Relaxed structures: Fm-3m YN(100) on Fd-3m Y2Ti2O7(110)

6 cells of YN(100) on 1 of Y2Ti2O7(110), with [011] along [1-10]; the film is strained by +3.1% and −2.8% in the plane and +0.1% along its normal. The learned potential PET-MAD placed the film on the substrate, for up to three pairs of terminations. DFT then relaxed up to 6 Å on each side of the interface, with the rest of the substrate held and the rest of the film rigid, and the same atoms of each slab alone.

The interface (60 N, 84 O, 24 Ti and 84 Y atoms), relaxed in r2SCAN+rVV10:
252
Lattice="7.1271 0 0 0 10.0793 0 0 0 60.48" pbc="T T F"
O 2 2.576 7.381
O 5.124 2.575 7.377
Ti 3.562 3.559 7.734
Y 7.125 4.025 7.698
O 2.16 5.068 7.915
O 4.972 5.071 7.915
O 0.002 5.932 9.001
O 3.562 0.152 9.322
O 3.564 7.019 9.313
O 0 9.928 9.272
Y 1.793 1.359 9.355
Y 5.333 1.358 9.355
O 7.126 2.785 9.394
O 3.563 3.017 9.45
Ti 1.869 6.147 9.406
Ti 5.257 6.149 9.405
O 1.45 7.645 10.666
O 5.677 7.645 10.667
O 2 5.03 10.837
O 5.125 5.031 10.836
Ti 0 8.946 10.836
Y 3.565 8.757 10.855
Ti 3.565 3.728 11.31
Y 0.001 3.649 11.352
O 1.444 0.04 11.467
O 5.68 0.04 11.464
O 2.118 2.55 11.512
O 5.009 2.55 11.512
Ti 1.795 1.181 12.945
Ti 5.347 1.183 12.946
O 3.563 4.652 12.907
Y 5.402 6.449 12.912
Y 1.722 6.451 12.91
O 3.562 7.64 12.85
O 7.126 8.039 12.913
O 3.566 0.519 12.976
O 0 2.076 12.958
O 7.125 5.097 12.965
O 1.461 0 14.391
O 5.666 0 14.391
O 2.103 2.52 14.391
O 5.024 2.52 14.391
Y 0 3.78 14.711
Ti 3.564 3.78 14.711
Ti 0 8.819 14.711
Y 3.564 8.819 14.711
O 2.103 5.04 15.032
O 5.024 5.04 15.032
O 1.461 7.559 15.032
O 5.666 7.559 15.032
O 3.564 0 16.493
Y 1.782 1.26 16.493
Y 5.345 1.26 16.493
O 0 2.52 16.493
O 3.564 2.974 16.493
O 0 5.494 16.493
Ti 1.782 6.3 16.493
Ti 5.345 6.3 16.493
O 3.564 7.106 16.493
O 0 9.625 16.493
O 2.103 5.04 17.954
O 5.024 5.04 17.954
O 1.461 7.559 17.954
O 5.666 7.559 17.954
Y 0 3.78 18.275
Ti 3.564 3.78 18.275
Ti 0 8.819 18.275
Y 3.564 8.819 18.275
O 1.461 0 18.596
O 5.666 0 18.596
O 2.103 2.52 18.596
O 5.024 2.52 18.596
O 3.564 0.454 20.057
Ti 1.782 1.26 20.057
Ti 5.345 1.26 20.057
O 0 2.066 20.057
O 3.564 4.586 20.057
O 0 5.04 20.057
Y 1.782 6.3 20.057
Y 5.345 6.3 20.057
O 3.564 7.559 20.057
O 0 8.013 20.057
O 1.461 0 21.518
O 5.666 0 21.518
O 2.103 2.52 21.518
O 5.024 2.52 21.518
Y 0 3.78 21.839
Ti 3.564 3.78 21.839
Ti 0 8.819 21.839
Y 3.564 8.819 21.839
O 2.103 5.04 22.159
O 5.024 5.04 22.159
O 1.461 7.559 22.159
O 5.666 7.559 22.159
O 3.563 0.061 23.557
Y 1.812 1.365 23.584
Y 5.308 1.374 23.592
O 3.562 2.983 23.632
O 0.001 5.552 23.57
Ti 1.774 6.24 23.589
Ti 5.361 6.238 23.59
O 3.564 7.106 23.583
O 0.002 9.702 23.64
O 0 2.601 23.697
O 1.444 7.586 25.016
O 5.685 7.586 25.016
O 2.11 5.067 25.074
O 5.018 5.067 25.074
Y 3.565 8.7 25.181
Ti 0.001 8.755 25.345
O 1.595 0.003 25.714
O 5.533 0.002 25.714
Y 0.002 3.717 25.683
Ti 3.564 3.95 25.703
O 2.106 2.614 25.925
O 5.022 2.611 25.918
Ti 1.719 1.154 27.102
Ti 5.408 1.153 27.102
Y 1.748 6.442 27.103
Y 5.38 6.442 27.103
O 3.564 7.747 27.053
O 0.001 8.186 27.102
O 0 1.956 27.234
O 0.001 5.188 27.213
O 3.565 4.884 27.27
O 3.564 0.883 27.495
O 1.453 0.148 28.789
O 5.675 0.147 28.789
Y 3.564 9.034 28.817
O 1.608 7.591 29.044
O 5.521 7.591 29.044
Ti 0.001 8.796 29.095
N 0.001 8.927 31.01
Y 1.772 0.653 31.119
Y 5.357 0.653 31.119
N 3.564 8.978 31.132
Y 1.769 3.915 31.233
Y 5.36 3.915 31.233
Y 1.807 7.162 31.19
Y 5.322 7.162 31.19
N 0.001 2.247 31.305
N 3.564 2.224 31.256
N 0.001 5.536 31.34
N 3.564 5.565 31.314
N 1.769 0.53 33.576
N 5.36 0.53 33.576
Y 0.001 2.216 33.618
Y 3.564 2.222 33.609
N 1.795 3.902 33.603
N 5.334 3.902 33.603
Y 0.001 5.59 33.636
Y 3.564 5.581 33.641
N 1.773 7.293 33.622
N 5.356 7.293 33.622
Y 0.001 8.946 33.616
Y 3.564 8.957 33.574
Y 1.783 0.547 36.052
Y 5.346 0.547 36.052
N 0.001 2.227 36.052
N 3.564 2.227 36.052
Y 1.783 3.907 36.052
Y 5.346 3.907 36.052
N 0.001 5.587 36.052
N 3.564 5.587 36.052
Y 1.783 7.267 36.052
Y 5.346 7.267 36.052
N 0.001 8.947 36.052
N 3.564 8.947 36.052
N 1.783 0.547 38.496
N 5.346 0.547 38.496
Y 0.001 2.227 38.496
Y 3.564 2.227 38.496
N 1.783 3.907 38.496
N 5.346 3.907 38.496
Y 0.001 5.587 38.496
Y 3.564 5.587 38.496
N 1.783 7.267 38.496
N 5.346 7.267 38.496
Y 0.001 8.947 38.496
Y 3.564 8.947 38.496
Y 1.783 0.547 40.941
Y 5.346 0.547 40.941
N 0.001 2.227 40.941
N 3.564 2.227 40.941
Y 1.783 3.907 40.941
Y 5.346 3.907 40.941
N 0.001 5.587 40.941
N 3.564 5.587 40.941
Y 1.783 7.267 40.941
Y 5.346 7.267 40.941
N 0.001 8.947 40.941
N 3.564 8.947 40.941
N 1.783 0.547 43.385
N 5.346 0.547 43.385
Y 0.001 2.227 43.385
Y 3.564 2.227 43.385
N 1.783 3.907 43.385
N 5.346 3.907 43.385
Y 0.001 5.587 43.385
Y 3.564 5.587 43.385
N 1.783 7.267 43.385
N 5.346 7.267 43.385
Y 0.001 8.947 43.385
Y 3.564 8.947 43.385
Y 1.783 0.547 45.83
Y 5.346 0.547 45.83
N 0.001 2.227 45.83
N 3.564 2.227 45.83
Y 1.783 3.907 45.83
Y 5.346 3.907 45.83
N 0.001 5.587 45.83
N 3.564 5.587 45.83
Y 1.783 7.267 45.83
Y 5.346 7.267 45.83
N 0.001 8.947 45.83
N 3.564 8.947 45.83
N 1.783 0.547 48.274
N 5.346 0.547 48.274
Y 0.001 2.227 48.274
Y 3.564 2.227 48.274
N 1.783 3.907 48.274
N 5.346 3.907 48.274
Y 0.001 5.587 48.274
Y 3.564 5.587 48.274
N 1.783 7.267 48.274
N 5.346 7.267 48.274
Y 0.001 8.947 48.274
Y 3.564 8.947 48.274
Y 1.786 0.548 50.722
Y 5.349 0.548 50.722
N 3.559 2.226 50.739
N 7.123 2.226 50.739
Y 1.786 3.908 50.722
Y 5.349 3.908 50.722
N 3.559 5.586 50.739
N 7.123 5.586 50.739
Y 1.786 7.267 50.722
Y 5.349 7.267 50.722
N 3.559 8.946 50.739
N 7.123 8.946 50.739
N 1.778 0.545 53.061
N 5.342 0.545 53.061
Y 0.001 2.225 53.098
Y 3.564 2.225 53.098
N 1.778 3.904 53.061
N 5.342 3.904 53.061
Y 0.001 5.585 53.098
Y 3.564 5.585 53.098
N 1.778 7.264 53.061
N 5.342 7.264 53.061
Y 0.001 8.945 53.098
Y 3.564 8.945 53.098

The strained slab of Fm-3m YN(100) alone (60 N and 60 Y atoms), relaxed in r2SCAN+rVV10:
120
Lattice="7.1271 0 0 0 10.0793 0 0 0 35.84" pbc="T T F"
Y 1.786 0.552 6.991
Y 5.35 0.552 6.991
N -0.001 2.232 7.035
N 3.563 2.232 7.035
Y 1.785 3.912 6.991
Y 5.349 3.912 6.991
N -0.001 5.592 7.035
N 3.563 5.592 7.035
Y 1.785 7.272 6.991
Y 5.348 7.271 6.991
N -0.001 8.952 7.035
N 3.563 8.952 7.035
N 1.784 0.552 9.351
N 5.348 0.552 9.351
Y 0.004 2.232 9.369
Y 3.567 2.232 9.369
N 1.784 3.912 9.351
N 5.347 3.912 9.351
Y 0.003 5.592 9.369
Y 3.567 5.591 9.369
N 1.784 7.272 9.351
N 5.347 7.272 9.351
Y 0.003 8.951 9.369
Y 3.567 8.951 9.369
Y 1.785 0.553 11.811
Y 5.348 0.553 11.811
N 0.003 2.232 11.811
N 3.566 2.232 11.811
Y 1.785 3.912 11.811
Y 5.348 3.912 11.811
N 0.003 5.592 11.811
N 3.566 5.592 11.811
Y 1.785 7.272 11.811
Y 5.348 7.272 11.811
N 0.003 8.952 11.811
N 3.566 8.952 11.811
N 1.785 0.553 14.255
N 5.348 0.553 14.255
Y 0.003 2.232 14.255
Y 3.566 2.232 14.255
N 1.785 3.912 14.255
N 5.348 3.912 14.255
Y 0.003 5.592 14.255
Y 3.566 5.592 14.255
N 1.785 7.272 14.255
N 5.348 7.272 14.255
Y 0.003 8.952 14.255
Y 3.566 8.952 14.255
Y 1.785 0.553 16.7
Y 5.348 0.553 16.7
N 0.003 2.232 16.7
N 3.566 2.232 16.7
Y 1.785 3.912 16.7
Y 5.348 3.912 16.7
N 0.003 5.592 16.7
N 3.566 5.592 16.7
Y 1.785 7.272 16.7
Y 5.348 7.272 16.7
N 0.003 8.952 16.7
N 3.566 8.952 16.7
N 1.785 0.553 19.144
N 5.348 0.553 19.144
Y 0.003 2.232 19.144
Y 3.566 2.232 19.144
N 1.785 3.912 19.144
N 5.348 3.912 19.144
Y 0.003 5.592 19.144
Y 3.566 5.592 19.144
N 1.785 7.272 19.144
N 5.348 7.272 19.144
Y 0.003 8.952 19.144
Y 3.566 8.952 19.144
Y 1.785 0.553 21.589
Y 5.348 0.553 21.589
N 0.003 2.232 21.589
N 3.566 2.232 21.589
Y 1.785 3.912 21.589
Y 5.348 3.912 21.589
N 0.003 5.592 21.589
N 3.566 5.592 21.589
Y 1.785 7.272 21.589
Y 5.348 7.272 21.589
N 0.003 8.952 21.589
N 3.566 8.952 21.589
N 1.785 0.553 24.034
N 5.348 0.553 24.034
Y 0.003 2.232 24.034
Y 3.566 2.232 24.034
N 1.785 3.912 24.034
N 5.348 3.912 24.034
Y 0.003 5.592 24.034
Y 3.566 5.592 24.034
N 1.785 7.272 24.034
N 5.348 7.272 24.034
Y 0.003 8.952 24.034
Y 3.566 8.952 24.034
Y 1.788 0.553 26.482
Y 5.351 0.553 26.482
N 3.561 2.232 26.498
N 7.125 2.232 26.498
Y 1.788 3.913 26.482
Y 5.351 3.913 26.482
N 3.561 5.591 26.498
N 7.125 5.591 26.498
Y 1.788 7.273 26.482
Y 5.351 7.273 26.482
N 3.561 8.951 26.498
N 7.125 8.951 26.498
N 1.78 0.55 28.82
N 5.344 0.55 28.82
N 1.78 3.91 28.82
N 5.344 3.91 28.82
N 1.78 7.27 28.82
N 5.344 7.27 28.82
Y 0.003 2.231 28.857
Y 3.566 2.231 28.857
Y 0.003 5.591 28.857
Y 3.566 5.591 28.857
Y 0.003 8.95 28.857
Y 3.566 8.95 28.857
